Relaxed crystal structures

CuGa3P2Se2 (P-4m2), relaxed in r2SCAN+rVV10:
{"group": "P-4m2", "cell": {"a": 3.87, "c": 11.098}, "sites": [["Cu", "1a", 0, 0, 0], ["Ga", "1d", 0, 0, 0.5], ["Ga", "2f", 0.5, 0.5, 0.2575], ["P", "2g", 0, 0.5, 0.3781], ["Se", "2g", 0, 0.5, 0.875]]}

CuAl3P2Se2 (P-4m2), relaxed in r2SCAN+rVV10:
{"group": "P-4m2", "cell": {"a": 3.882, "c": 11.088}, "sites": [["Cu", "1a", 0, 0, 0], ["Al", "1d", 0, 0, 0.5], ["Al", "2f", 0.5, 0.5, 0.2553], ["P", "2g", 0, 0.5, 0.3771], ["Se", "2g", 0, 0.5, 0.8737]]}

CuP4Se4I (Cmce), relaxed in r2SCAN+rVV10:
{"group": "Cmce", "cell": {"a": 14.77, "b": 11.986, "c": 12.325}, "sites": [["Cu", "8d", 0.0972, 0, 0], ["P", "16g", 0.1085, 0.1476, 0.2586], ["P", "16g", 0.1819, 0.0363, 0.1454], ["Se", "8e", 0.25, 0.4059, 0.25], ["Se", "8f", 0, 0.0226, 0.3102], ["Se", "16g", 0.2028, 0.1492, 0.4061], ["I", "8f", 0, 0.1817, 0.9781]]}
